Relaxed surfaces of TaV2C (Cmcm)

Miller indices refer to the conventional cell with roughly a = 3.1 Å, b = 8.9 Å, c = 7.0 Å. A slab's termination, or an adsorbate's site, needn't be the most stable one. Unless it was free, the lattice is the bulk crystal's, which may come from another functional.

A (010) slab with N added as an adsorbate (C8NTa8V16), relaxed in RPBE with the first 22 atoms held:
33
Lattice="6.2152 0 0 0 6.9982 0 0 0 23.6916" pbc="T T F"
C 0 5.249 6.602
C 3.108 5.249 6.602
V 1.554 3.914 6.877
V 4.661 3.914 6.877
V 1.554 6.583 6.877
V 4.661 6.583 6.877
Ta 0 1.75 8.018
Ta 3.108 1.75 8.018
Ta 0 5.249 8.832
Ta 3.108 5.249 8.832
V 1.554 0.399 9.727
V 4.661 0.399 9.727
V 1.554 3.1 9.727
V 4.661 3.1 9.727
C 0 1.75 10.523
C 3.108 1.75 10.523
C 1.554 5.249 10.668
C 4.661 5.249 10.668
V 0 3.898 11.464
V 3.108 3.898 11.464
V 0 6.599 11.464
V 3.108 6.599 11.464
Ta 1.546 1.75 12.381
Ta 4.669 1.75 12.381
Ta 1.541 5.249 13.214
Ta 4.674 5.249 13.214
V 3.108 0.458 14.262
V 3.108 3.041 14.262
V 0 0.355 14.402
V 0 3.145 14.402
C 1.515 1.749 14.619
C 4.7 1.749 14.619
N 0 5.248 14.608
